Relaxed structures from a DFT study of gaseous CuH(hfac); name: (hexafluoroacetylacetonato)hydridocopper

They can include metastable forms and fragments. An ion may have rearranged or come apart. Learned potentials proposed many of the starting structures.

The neutral form of CuH(hfac) (5 C, 1 Cu, 6 F, 2 H and 2 O atoms, doublet), relaxed in ωB97X-D3(BJ):
16
pbc="F F F"
Cu -1.236 -1.553 1.762
H -2.112 -1.637 2.962
F 0.158 3.024 -0.387
C -0.526 2.462 0.622
F -0.015 2.919 1.774
F -1.8 2.865 0.535
C -0.459 0.914 0.596
O -1.118 0.384 1.525
C 0.294 0.289 -0.413
C 0.399 -1.102 -0.499
C 1.241 -1.723 -1.637
F 0.462 -2.494 -2.409
F 2.213 -2.49 -1.121
F 1.814 -0.796 -2.419
O -0.125 -1.966 0.256
H 0.809 0.904 -1.146

The cation of CuH(hfac) (5 C, 1 Cu, 6 F, 2 H and 2 O atoms, charge +1, singlet), relaxed in ωB97X-D3(BJ):
16
pbc="F F F"
Cu -0.983 -2.731 0.701
H -1.527 -0.485 2.357
F 0.001 2.569 1.334
C -0.932 1.657 1.545
F -1.067 1.452 2.873
F -2.102 2.092 1.074
C -0.578 0.315 0.884
O -1.146 -0.753 1.501
C 0.18 0.259 -0.226
C 0.549 -0.94 -0.975
C 1.507 -0.705 -2.178
F 1.748 -1.834 -2.819
F 2.653 -0.194 -1.711
F 0.944 0.178 -3.011
O 0.189 -2.091 -0.75
H 0.565 1.211 -0.6

The anion of CuH(hfac) (5 C, 1 Cu, 6 F, 2 H and 2 O atoms, charge -1, singlet), relaxed in ωB97X-D3(BJ):
16
pbc="F F F"
Cu -1.289 -1.88 1.948
H -2.118 -2.323 3.148
F 0.228 3.084 -0.556
C -0.493 2.583 0.474
F 0.005 3.13 1.6
F -1.752 3.044 0.327
C -0.481 1.026 0.566
O -1.136 0.569 1.5
C 0.275 0.333 -0.419
C 0.371 -1.062 -0.432
C 1.225 -1.706 -1.557
F 0.481 -2.549 -2.301
F 2.242 -2.423 -1.036
F 1.774 -0.814 -2.412
O -0.129 -1.913 0.334
H 0.797 0.902 -1.184
